Relaxed structures from a DFT study of a free-standing (100) film of 6 cation layers cut from rutile (P42/mnm) SnO2; 2×1 cell, with 2 HF taken up on each face per 30 Å² cell

They can include metastable forms, forms that only their symmetry keeps from distorting, and reference structures, such as a clean host or a free molecule. Many lattices were held, and may come from another functional. Learned potentials proposed many of the starting structures, and made any amorphous part.

A film (4 F, 4 H, 24 O and 12 Sn atoms), relaxed in r2SCAN+rVV10:
44
Lattice="6.4011 0 0 0 4.7479 0 0 0 28.3" pbc="T T F"
F 0.007 1.556 7
F 3.208 1.556 7
H 1.605 2.95 7.042
H 4.806 2.95 7.042
O 1.606 3.908 7.227
O 4.806 3.908 7.227
Sn 0.006 0.03 8.231
Sn 3.206 0.03 8.231
O 1.606 0.866 9.213
O 4.807 0.866 9.213
O 0.006 3.261 9.624
O 3.206 3.261 9.624
Sn 1.606 2.379 10.595
Sn 4.806 2.379 10.595
O 0.005 1.489 11.545
O 3.206 1.489 11.545
O 1.605 3.856 12.021
O 4.805 3.856 12.021
Sn 0.005 0.01 12.965
Sn 3.205 0.01 12.965
O 1.605 0.913 13.905
O 4.805 0.913 13.905
O 0.004 3.287 14.396
O 3.204 3.287 14.396
Sn 1.604 2.384 15.336
Sn 4.805 2.384 15.336
O 0.003 1.482 16.281
O 3.204 1.482 16.281
O 1.604 3.864 16.756
O 4.804 3.864 16.756
Sn 0.003 0.005 17.706
Sn 3.204 0.006 17.706
O 1.603 0.887 18.677
O 4.804 0.887 18.677
O 0.003 3.24 19.088
O 3.203 3.24 19.088
Sn 1.603 2.404 20.069
Sn 4.803 2.404 20.069
O 0.003 1.535 21.074
O 3.203 1.535 21.074
H 0.004 0.576 21.258
H 3.204 0.576 21.258
F 1.602 3.931 21.3
F 4.802 3.931 21.3
